Relaxed structures from a DFT study of a vacancy of Zr in ZrSiO4 (I41/amd)

They can include metastable forms, forms that only their symmetry keeps from distorting, and reference structures, such as a clean host or a free molecule. Many lattices were held, and may come from another functional. Learned potentials proposed many of the starting structures, and made any amorphous part.

A supercell with the defect (120 O, 30 Si and 29 Zr atoms, charge +1, net moment 1 μB), relaxed in HSE06:
179
Lattice="-9.9342 3.3114 -8.982 3.3114 9.9342 8.982 9.9342 -3.3114 -8.982" pbc="T T T"
O -0.069 0.442 -16.743
Si -0.001 1.755 -15.673
O -1.228 1.703 -14.633
O 1.229 1.669 -14.645
Zr -3.322 1.661 -14.213
O 3.362 -0.409 -13.741
O -0.002 3.751 -13.155
Zr -0.011 1.644 -12.708
O -4.543 1.692 -12.291
O -2.105 1.671 -12.311
O 2.088 1.652 -12.3
O 2.092 4.935 -11.642
Si 3.313 1.604 -11.252
Zr -0.032 4.956 -11.267
Zr 6.636 -1.649 -11.246
Si -3.313 1.672 -11.222
O -0.015 0.464 -10.797
O -6.64 2.842 -10.805
O 0.002 2.894 -10.804
O 3.317 0.407 -10.161
O 3.309 2.828 -10.155
O -3.284 2.903 -10.164
O 2.968 7.146 -10.11
Zr 3.289 4.798 -9.793
Si -0.01 1.68 -9.723
Si 6.627 1.654 -9.738
Zr -3.282 4.96 -9.716
O 5.435 -1.686 -9.316
O 7.88 -1.685 -9.287
O -5.406 4.948 -9.284
O -1.163 4.976 -9.33
O 1.296 5.017 -9.254
O 5.29 5.029 -9.248
O 2.665 7.666 -8.821
O 5.397 1.642 -8.68
O 1.227 1.666 -8.677
O 1.295 8.069 -8.731
O -1.215 1.672 -8.639
Zr 3.311 1.535 -8.27
Si 6.642 -1.683 -8.227
Zr -3.337 1.662 -8.219
Si -6.616 4.953 -8.19
Si 0.034 4.983 -8.22
O 3.316 -0.507 -7.852
O -3.285 3.762 -7.818
O -3.28 6.18 -7.813
O 3.308 3.725 -7.729
O 6.632 -0.457 -7.159
O 0.037 3.749 -7.167
O 6.55 3.726 -7.164
O -6.608 3.753 -7.116
O -6.614 6.185 -7.143
O -0.03 6.186 -7.131
O 6.665 6.155 -7.127
Zr 6.639 1.641 -6.753
Zr -0.032 1.651 -6.749
Si -3.297 4.966 -6.73
Zr 0.056 8.265 -6.646
O 2.081 1.474 -6.403
O 4.531 1.477 -6.401
O -4.544 1.658 -6.34
O -2.097 1.654 -6.297
O 8.719 1.657 -6.328
O -4.523 8.27 -6.321
O -2.092 8.271 -6.321
Si 3.31 4.265 -6.22
O 1.961 8.267 -6.123
O 4.626 8.297 -6.104
O 8.723 4.945 -5.663
O -4.514 4.986 -5.655
O 2.064 5.116 -5.677
O 4.553 5.112 -5.659
O -2.089 4.953 -5.646
Si 3.304 1.565 -5.355
Si -3.348 1.661 -5.252
Si 9.94 1.653 -5.259
Si 3.295 8.314 -5.251
Zr -6.598 4.936 -5.231
Zr -0.004 4.991 -5.235
Zr 6.631 4.998 -5.235
Si -3.306 8.275 -5.242
O 0.058 2.883 -4.871
O 3.307 3.145 -4.886
O 0.029 0.439 -4.783
O 6.602 0.444 -4.818
O 6.574 2.874 -4.837
O 6.67 7.035 -4.777
O -6.61 7.055 -4.816
O -0.079 7.064 -4.765
O -0.075 9.523 -4.771
O -3.341 2.875 -4.163
O 9.945 2.865 -4.181
O -3.317 9.5 -4.165
O 3.307 0.588 -4.089
O -3.315 7.073 -4.146
O 3.296 7.128 -4.079
O 3.283 9.532 -4.131
Si 0.037 1.701 -3.754
Zr 9.931 4.971 -3.791
Si -6.634 8.279 -3.76
Si 6.585 1.668 -3.748
Zr -3.3 4.963 -3.744
Zr 3.321 5.161 -3.662
Si -0.023 8.296 -3.709
Si 6.637 8.274 -3.738
O 7.853 4.946 -3.322
O -5.392 4.974 -3.314
O -1.211 4.963 -3.319
O 1.233 4.995 -3.311
O 5.405 4.963 -3.29
O 5.364 1.704 -2.666
O 7.816 1.663 -2.678
O -1.201 1.778 -2.703
O 1.287 1.801 -2.707
O -5.446 8.313 -2.633
O -1.236 8.296 -2.625
O 1.2 8.291 -2.642
O 5.419 8.265 -2.647
O 7.851 8.258 -2.64
Si 6.644 4.945 -2.24
Si 0.005 4.995 -2.245
Zr -3.306 8.285 -2.243
Zr 3.308 8.33 -2.229
Zr 3.311 1.575 -2.12
O 3.325 3.733 -1.896
O 9.924 3.722 -1.89
O -3.293 3.747 -1.83
O -3.332 6.192 -1.822
O 3.329 6.188 -1.782
O 10.004 6.169 -1.847
O -3.295 10.362 -1.848
O 6.673 3.735 -1.155
O 0.013 3.788 -1.16
O -0.003 6.209 -1.167
O 0.017 10.383 -1.176
O 6.663 6.152 -1.149
Zr 0.001 1.698 -0.795
Si 3.337 4.919 -0.755
Si 9.941 4.924 -0.829
Zr 6.635 8.227 -0.76
Zr -0.019 8.304 -0.739
Si -3.298 11.551 -0.719
O 2.09 1.627 -0.283
O -2.17 8.262 -0.332
O 2.09 8.287 -0.327
O 4.531 8.288 -0.327
O 2.117 4.928 0.316
O 4.56 4.912 0.316
O -2.095 4.969 0.327
O 8.842 4.982 0.339
O -2.005 11.599 0.255
O -4.45 11.525 0.373
Zr 0.01 4.995 0.732
Si 3.309 8.275 0.747
Zr 6.665 4.947 0.758
Si -3.374 8.277 0.765
O 0.003 2.903 1.166
O 6.624 7.022 1.189
O -0.009 7.066 1.157
O -0.012 9.493 1.155
O 9.973 7.04 1.839
O 3.326 7.053 1.819
O 3.297 9.487 1.834
Zr 3.326 4.954 2.237
Si -0.006 8.282 2.231
Zr -3.44 11.568 2.205
Si 6.618 8.247 2.253
O 1.223 4.966 2.648
O 1.217 8.281 3.301
O 5.41 8.302 3.347
O 7.826 8.3 3.339
Zr 3.304 8.277 3.732
O 3.299 6.182 4.152
O -0.009 10.379 4.819
Zr 6.623 8.259 5.262
O 2.089 8.283 5.614
O 4.522 8.188 5.707
Si 3.277 8.434 6.71
O 3.32 9.723 7.591
